Relaxed surfaces of InSnBi (P63/mmc)

Miller indices refer to the conventional cell with roughly a = 5.5 Å, c = 6.5 Å. A slab's termination, or an adsorbate's site, needn't be the most stable one. Unless it was free, the lattice is the bulk crystal's, which may come from another functional.

A (0001) slab (8 Bi, 8 In and 8 Sn atoms), relaxed in r2SCAN+rVV10 with the first 10 atoms held:
24
Lattice="5.5069 0 0 0 9.5383 0 0 0 27.5723" pbc="T T F"
Bi 2.753 1.59 12.147
Sn 0 3.179 12.147
Bi 0 6.359 12.147
Sn 2.753 7.949 12.147
In 0 0 13.786
In 2.753 4.769 13.786
Sn 2.753 1.59 15.425
Bi 0 3.179 15.425
Sn 0 6.359 15.425
Bi 2.753 7.949 15.425
In 0 9.532 7.54
Bi 0 3.197 8.91
Bi 2.753 7.961 8.934
Sn 2.753 1.62 9.051
Sn 0 6.338 9.066
In 2.753 4.776 10.364
In 0 0.026 10.649
In 2.753 4.743 16.923
In 0 9.531 17.208
Sn 0 3.149 18.521
Sn 2.753 7.969 18.506
Bi 0 6.346 18.639
Bi 2.753 1.572 18.662
In 2.753 4.775 20.032

A (0001) slab (4 Bi, 4 In and 4 Sn atoms), relaxed in r2SCAN+rVV10 with the first 6 atoms held:
12
Lattice="5.5069 0 0 -2.7535 4.7691 0 0 0 25.9332" pbc="T T F"
Sn 2.753 1.59 10.508
Bi 0 3.179 10.508
In 0 0 12.147
Bi 2.753 1.59 13.786
Sn 0 3.179 13.786
In 0 0 15.425
Bi 2.753 1.59 7.376
Sn 0 3.179 7.411
In 0 0 8.683
Sn 2.753 1.59 16.885
Bi 0 3.179 17.24
In 0 0 18.533

A (11-20) slab (10 Bi, 10 In and 10 Sn atoms), relaxed in r2SCAN+rVV10 with the first 6 atoms held:
30
Lattice="6.5561 0 0 0 9.5383 0 0 0 25.4739" pbc="T T F"
In 0 0 12.737
In 3.278 0 12.737
Sn 1.639 3.179 12.737
Bi 4.917 3.179 12.737
Bi 1.639 6.359 12.737
Sn 4.917 6.359 12.737
Sn 1.639 3.06 7.201
Sn 4.917 6.478 7.201
In 0 0 7.316
In 3.278 0 7.316
Bi 4.917 3.287 7.444
Bi 1.639 6.251 7.444
Bi 1.639 1.645 9.948
In 0 4.769 9.891
In 3.278 4.769 9.891
Bi 4.917 7.893 9.948
Sn 4.917 1.551 9.997
Sn 1.639 7.988 9.997
Bi 1.639 1.645 15.526
Sn 4.917 1.551 15.476
Bi 4.917 7.893 15.526
Sn 1.639 7.988 15.476
In 0 4.769 15.583
In 3.278 4.769 15.583
Bi 4.917 3.287 18.03
Bi 1.639 6.251 18.03
In 0 0 18.158
In 3.278 0 18.158
Sn 1.639 3.06 18.273
Sn 4.917 6.478 18.273

A (10-10) slab (12 Bi, 12 In and 12 Sn atoms), relaxed in r2SCAN+rVV10 with the first 16 atoms held:
36
Lattice="6.5561 0 0 0 11.0139 0 0 0 28.7674" pbc="T T F"
In 0 2.753 11.999
In 3.278 2.753 11.999
In 0 8.26 11.999
In 3.278 8.26 11.999
Bi 1.639 0 13.589
Sn 4.917 0 13.589
Bi 1.639 5.507 13.589
Sn 4.917 5.507 13.589
Sn 1.639 2.753 15.179
Bi 4.917 2.753 15.179
Sn 1.639 8.26 15.179
Bi 4.917 8.26 15.179
In 0 0 16.768
In 3.278 0 16.768
In 0 5.507 16.768
In 3.278 5.507 16.768
In 3.288 0.073 7.451
In 6.546 0.073 7.451
Sn 4.917 8.364 8.844
Sn 4.917 2.748 8.882
Bi 1.639 8.347 8.883
Bi 1.639 2.767 8.999
Bi 4.917 0.024 10.439
Sn 1.639 5.596 10.436
Bi 4.917 5.567 10.425
Sn 1.639 11.006 10.436
Bi 1.639 2.694 18.342
Sn 4.917 2.664 18.332
Bi 1.639 8.237 18.328
Sn 4.917 8.268 18.331
Bi 4.917 5.493 19.768
Sn 1.639 5.513 19.885
Sn 1.639 10.91 19.923
Bi 4.917 10.927 19.884
In 0.01 8.187 21.316
In 3.268 8.187 21.316

A (11-24) slab (16 Bi, 16 In and 16 Sn atoms), relaxed in r2SCAN+rVV10 with the first 24 atoms held:
48
Lattice="9.5383 0 0 0 12.8175 0 0 0 24.3188" pbc="T T F"
In 0 1.677 10.047
Bi 1.59 4.881 10.047
Sn 7.949 4.881 10.047
In 0 8.085 10.047
Sn 1.59 11.29 10.047
Bi 7.949 11.29 10.047
Sn 3.179 2.515 11.455
Bi 6.359 2.515 11.455
In 4.769 5.719 11.455
Bi 3.179 8.924 11.455
Sn 6.359 8.924 11.455
In 4.769 12.128 11.455
Bi 1.59 0.149 12.864
Sn 7.949 0.149 12.864
In 0 3.353 12.864
Sn 1.59 6.558 12.864
Bi 7.949 6.558 12.864
In 0 9.762 12.864
In 4.769 0.987 14.272
Bi 3.179 4.192 14.272
Sn 6.359 4.192 14.272
In 4.769 7.396 14.272
Sn 3.179 10.601 14.272
Bi 6.359 10.601 14.272
In 9.432 0.031 7.254
Sn 1.632 3.618 7.289
In 0.107 6.44 7.254
Sn 7.906 10.027 7.289
Bi 8.13 3.003 7.414
Bi 1.408 9.412 7.414
Bi 2.869 0.953 8.601
In 4.796 4.031 8.584
Bi 6.67 7.362 8.601
In 4.742 10.44 8.584
Sn 6.224 0.873 8.833
Sn 3.314 7.282 8.833
Sn 1.455 1.791 15.486
Sn 8.083 8.199 15.486
Bi 7.638 1.711 15.718
In 9.511 5.042 15.735
Bi 1.9 8.12 15.718
In 0.027 11.45 15.735
Bi 6.178 6.07 16.905
Bi 3.361 12.479 16.905
Sn 3.137 5.455 17.03
Sn 6.402 11.863 17.03
In 4.663 2.633 17.064
In 4.876 9.042 17.064

A (21-30) slab (12 Bi, 12 In and 12 Sn atoms), relaxed in r2SCAN+rVV10 with the first 16 atoms held:
36
Lattice="6.5561 0 0 0 14.57 0 0 0 24.6745" pbc="T T F"
Sn 1.639 13.529 10.234
Bi 4.917 13.529 10.234
In 0 10.407 10.835
In 3.278 10.407 10.835
Bi 1.639 7.285 11.436
Sn 4.917 7.285 11.436
Sn 1.639 4.163 12.037
Bi 4.917 4.163 12.037
In 0 1.041 12.638
In 3.278 1.041 12.638
Bi 1.639 12.489 13.239
Sn 4.917 12.489 13.239
Sn 1.639 9.366 13.839
Bi 4.917 9.366 13.839
In 0 6.244 14.44
In 3.278 6.244 14.44
In 3.281 14.514 7.433
In 6.554 14.514 7.433
Sn 4.917 11.594 7.821
Bi 1.639 11.295 8.057
Sn 1.639 8.096 8.458
Bi 4.917 8.454 8.576
In 3.299 5.238 9.052
In 6.536 5.238 9.052
Sn 4.917 2.191 9.37
Bi 1.639 2.121 9.649
Bi 1.639 2.832 14.932
Sn 4.917 2.89 15.011
Bi 4.917 14.344 15.705
Sn 1.639 14.283 15.756
In 0.003 11.383 16.299
In 3.275 11.383 16.299
Bi 1.639 8.324 16.763
Sn 4.917 8.491 16.816
Sn 1.639 5.206 17.045
Bi 4.917 5.285 17.035

A (11-23) slab (24 Bi, 24 In and 24 Sn atoms), relaxed in r2SCAN+rVV10 with the first 26 atoms held:
72
Lattice="11.5742 0 0 3.7137 17.3818 0 0 0 24.7305" pbc="T T F"
In 3.714 6.914 10.654
In 11.358 15.604 10.654
Bi 1.475 4.157 11.081
Sn 11.739 7.054 11.081
Bi 9.119 12.847 11.081
Sn 7.809 15.744 11.081
In 9.501 4.296 11.509
In 5.571 12.987 11.509
Sn 7.262 1.539 11.937
Bi 5.952 4.436 11.937
Sn 3.332 10.23 11.937
Bi 13.596 13.127 11.937
In 3.714 1.679 12.365
In 11.358 10.37 12.365
Sn 11.739 1.819 12.793
Bi 9.119 7.613 12.793
Sn 7.809 10.51 12.793
Bi 5.189 16.304 12.793
In 5.571 7.753 13.221
In 13.214 16.444 13.221
Sn 3.332 4.996 13.649
Bi 2.022 7.893 13.649
Sn 10.976 13.687 13.649
Bi 9.666 16.584 13.649
In 11.358 5.136 14.077
In 7.427 13.827 14.077
In 0.085 0.135 7.523
Bi 4.924 6.022 7.649
Bi 12.712 14.647 7.706
Sn 8.412 0.272 7.756
Sn 4.194 9 7.884
In 1.648 6.111 8.124
In 9.394 14.716 8.107
Sn 11.539 3.252 8.563
Sn 7.621 11.982 8.561
Bi 5.948 14.746 8.683
Bi 9.792 5.998 8.759
In 7.591 3.34 8.892
In 3.679 12.184 8.856
Bi 5.628 0.463 9.303
Bi 13.106 9.271 9.37
Sn 4.24 3.648 9.54
In 2.309 0.895 9.607
Sn 11.836 12.302 9.585
In 9.45 9.368 9.678
Sn 6.976 6.683 9.864
Sn 14.747 15.388 9.943
Bi 9.974 1.14 10.235
Bi 6.032 9.836 10.182
Bi 9.039 2.214 14.548
Bi 5.098 10.909 14.496
Sn 4.038 14.043 14.788
Sn 8.095 5.366 14.867
In 5.621 2.682 15.052
In 12.763 11.154 15.124
Sn 6.949 17.129 15.146
Sn 10.832 8.401 15.191
Bi 1.966 2.779 15.36
Bi 9.444 11.587 15.428
In 7.481 8.71 15.839
In 15.106 17.248 15.875
Bi 5.28 6.052 15.971
Bi 12.837 14.685 16.048
Sn 7.451 0.067 16.169
Sn 3.532 8.798 16.168
In 1.849 5.939 16.606
In 9.391 14.716 16.624
Sn 10.878 3.05 16.846
Sn 6.66 11.778 16.974
Bi 6.073 14.785 17.025
Bi 10.147 6.028 17.082
In 3.412 11.915 17.207

A (10-13) slab (24 Bi, 24 In and 24 Sn atoms), relaxed in r2SCAN+rVV10 with the first 30 atoms held:
72
Lattice="11.0139 0 0 2.7535 15.738 0 0 0 26.3804" pbc="T T F"
Bi 2.753 3.494 11.038
Bi 8.26 3.494 11.038
In 2.753 7.067 11.203
In 8.26 7.067 11.203
Bi 2.753 10.64 11.369
Bi 8.26 10.64 11.369
Sn 5.507 9.195 12.031
Sn 11.014 9.195 12.031
In 5.507 12.768 12.197
In 11.014 12.768 12.197
Sn 2.753 0.603 12.362
Sn 8.26 0.603 12.362
Bi 2.753 14.896 13.025
Bi 8.26 14.896 13.025
In 5.507 2.731 13.19
In 11.014 2.731 13.19
Bi 5.507 6.304 13.356
Bi 11.014 6.304 13.356
Sn 2.753 4.859 14.018
Sn 8.26 4.859 14.018
In 2.753 8.432 14.184
In 8.26 8.432 14.184
Sn 2.753 12.006 14.349
Sn 8.26 12.006 14.349
Bi 5.507 10.56 15.011
Bi 11.014 10.56 15.011
In 5.507 14.134 15.177
In 11.014 14.134 15.177
Bi 2.753 1.969 15.342
Bi 8.26 1.969 15.342
Bi 5.559 3.513 7.339
Bi 10.853 3.156 7.372
In 13.724 15.609 7.482
In 8.218 5.541 8.007
Sn 2.814 2.324 8.202
In 2.765 5.674 8.241
Sn 8.09 2.079 8.312
Sn 8.223 9.678 8.498
Sn 2.653 9.061 8.749
Bi 10.678 7.796 9.129
Bi 5.743 7.842 9.164
In 11.063 11.329 9.198
In 5.469 11.427 9.203
Bi 11.002 14.895 9.35
Bi 5.527 15.13 9.263
Sn 11 4.761 9.971
In 5.452 1.303 10.137
Sn 5.515 4.821 10.056
Sn 2.818 13.647 10.237
In 11.029 1.386 10.321
Sn 8.188 13.633 10.252
In 5.492 4.076 16.059
Sn 5.442 7.553 16.143
Sn 11.086 7.567 16.129
In 11.069 4.159 16.244
Sn 11.005 0.641 16.325
Sn 5.521 0.701 16.41
Bi 8.273 6.305 17.031
Bi 2.734 6.071 17.118
In 2.791 9.774 17.177
In 8.211 9.871 17.183
Bi 2.517 13.359 17.216
Bi 8.597 13.404 17.252
Sn 5.607 12.139 17.631
Sn 11.051 11.523 17.882
Sn 8.431 3.383 18.068
In 5.495 15.526 18.139
Sn 2.693 3.138 18.178
In 11.056 15.66 18.374
In 5.551 5.591 18.898
Bi 10.961 1.949 19.041
Bi 5.668 2.307 19.009

A (10-11) slab (8 Bi, 8 In and 8 Sn atoms), relaxed in r2SCAN+rVV10 with the first 9 atoms held:
24
Lattice="5.5069 0 0 2.7535 8.1073 0 0 0 29.5654" pbc="T T F"
Bi 5.507 2.106 12.694
In 5.507 7.953 13.015
Bi 2.753 5.692 13.336
Sn 5.507 4.757 14.622
In 2.753 2.496 14.943
Sn 5.507 0.236 15.265
Bi 5.507 7.408 16.55
In 2.753 5.147 16.872
Bi 5.507 2.887 17.193
Sn 5.507 6.016 7.722
In 2.753 7.727 7.656
Bi 2.753 4.565 8.64
In 5.507 2.575 8.94
Bi 2.753 0.339 9.614
In 5.507 5.282 10.872
Sn 2.753 7.635 10.936
Sn 2.753 3.243 11.414
Sn 2.753 1.915 18.402
In 2.753 7.885 18.677
Sn 5.507 5.864 19.349
Bi 2.753 4.579 20.258
In 5.507 2.629 20.623
Bi 2.753 0.376 21.075
Sn 2.753 7.24 21.748

A (10-12) slab (10 Bi, 10 In and 10 Sn atoms), relaxed in r2SCAN+rVV10 with the first 6 atoms held:
30
Lattice="5.5069 0 0 0 11.5742 0 0 0 26.1663" pbc="T T F"
Bi 2.753 3.332 12.633
Sn 0 9.119 12.633
In 0 5.571 13.083
In 2.753 11.358 13.083
Sn 0 2.022 13.533
Bi 2.753 7.809 13.533
Sn 0 5.692 7.334
Bi 2.753 11.107 7.31
In 2.753 7.649 7.631
In 0 1.914 7.715
Bi 2.753 4.15 7.955
Sn 0 10.091 8.25
Sn 2.753 1.582 9.759
Bi 0 7.411 9.854
In 0 3.824 10.325
In 2.753 9.642 10.348
Sn 2.753 5.803 10.672
Bi 0 0.209 10.862
Bi 0 10.932 15.304
Sn 2.753 5.338 15.494
In 2.753 1.5 15.818
In 0 7.317 15.842
Bi 0 3.73 16.313
Sn 2.753 9.559 16.408
Sn 0 1.05 17.916
Bi 2.753 6.991 18.211
In 2.753 3.492 18.535
In 0 9.227 18.451
Sn 0 5.449 18.832
Bi 2.753 0.034 18.856

A (11-21) slab (10 Bi, 10 In and 10 Sn atoms), relaxed in r2SCAN+rVV10 with the first 12 atoms held:
30
Lattice="8.5621 0 0 3.2492 7.9216 0 0 0 26.5186" pbc="T T F"
In 7.53 5.05 11.038
Bi 3.765 0.611 11.673
Sn 1.994 3.252 11.673
In 10.04 6.734 12.307
Sn 6.275 2.295 12.942
Bi 4.504 4.935 12.942
In 0.739 0.496 13.577
Bi 8.785 3.978 14.211
Sn 7.014 6.619 14.211
In 3.249 2.179 14.846
Bi 6.275 0.38 15.481
Sn 2.733 5.661 15.481
In 8.168 0.125 7.615
Sn 8.214 3.587 7.958
Bi 6.048 5.878 8.085
In 2.412 1.687 8.574
Sn 8.383 7.784 8.951
Bi 10.418 5.287 9.273
In 4.937 3.33 9.703
Bi 7.941 1.728 10.402
Sn 4.514 6.984 10.496
In 5.766 3.812 16.205
Sn 8.825 1.886 16.634
Bi 5.469 7.229 16.833
In 8.45 5.565 17.49
Bi 2.88 3.53 17.832
Sn 4.824 1.038 18.138
In 10.982 7.259 18.488
Bi 7.215 3.032 18.985
Sn 5.021 5.26 19.134

A (11-22) slab (10 Bi, 10 In and 10 Sn atoms), relaxed in r2SCAN+rVV10 with the first 8 atoms held:
30
Lattice="8.5621 0 0 0 9.5383 0 0 0 25.0019" pbc="T T F"
In 7.53 0 11.447
In 3.249 4.769 11.447
Bi 4.504 1.59 12.501
Bi 0.223 3.179 12.501
Sn 0.223 6.359 12.501
Sn 4.504 7.949 12.501
In 1.478 0 13.555
In 5.759 4.769 13.555
In 2.544 9.31 7.489
Bi 7.995 1.363 8.346
Sn 3.941 6.532 8.324
Sn 8.334 7.835 8.278
Bi 3.591 3.501 8.428
In 5.08 0.268 9.276
In 0.543 4.599 9.283
Sn 6.216 3.211 10.224
Sn 1.976 1.582 10.264
Bi 6.314 6.63 10.277
Bi 2.042 7.785 10.388
Bi 6.966 7.785 14.614
Sn 7.032 1.582 14.738
Bi 2.694 6.63 14.724
Sn 2.793 3.211 14.778
In 3.929 0.268 15.726
In 8.466 4.599 15.719
Bi 5.418 3.501 16.574
Bi 1.014 1.363 16.656
Sn 5.067 6.532 16.678
Sn 0.674 7.835 16.724
In 6.464 9.31 17.513

A (21-31) slab (12 Bi, 12 In and 12 Sn atoms), relaxed in r2SCAN+rVV10 with the first 15 atoms held:
36
Lattice="8.5621 0 0 -0.2927 11.5705 0 0 0 24.7436" pbc="T T F"
Bi 3.765 1.571 10.561
In 3.988 9.605 10.706
Bi 4.504 6.068 10.851
Sn 6.275 3.492 11.43
In 6.498 11.526 11.575
Sn 7.014 7.989 11.72
Bi 0.223 5.413 12.299
In 0.739 1.876 12.444
Bi 0.962 9.91 12.589
Sn 2.733 7.334 13.168
In 3.249 3.797 13.313
Sn 3.765 0.26 13.458
Bi 5.243 9.255 14.037
In 5.759 5.718 14.182
Bi 6.275 2.181 14.327
In 2.413 1.924 7.477
Bi 2.49 9.68 7.791
Sn 5.069 0.182 8.123
Sn 4.76 7.412 8.085
In 4.739 3.964 8.172
In 7.466 5.777 8.84
Bi 7.79 2.484 8.9
Bi 6.841 9.499 8.926
Sn 1.747 4.271 9.698
Sn 0.816 11.475 9.728
In 1.356 7.584 9.858
Sn 0.254 3.978 15.142
In 8.356 7.856 15.097
Sn 7.946 11.133 15.093
Bi 2.116 1.428 15.767
Bi 2.864 5.766 15.922
In 2.271 9.662 16.015
In 5.194 0.097 16.666
Sn 4.902 3.553 16.739
Sn 4.851 7.926 16.79
Bi 7.138 5.685 17.081
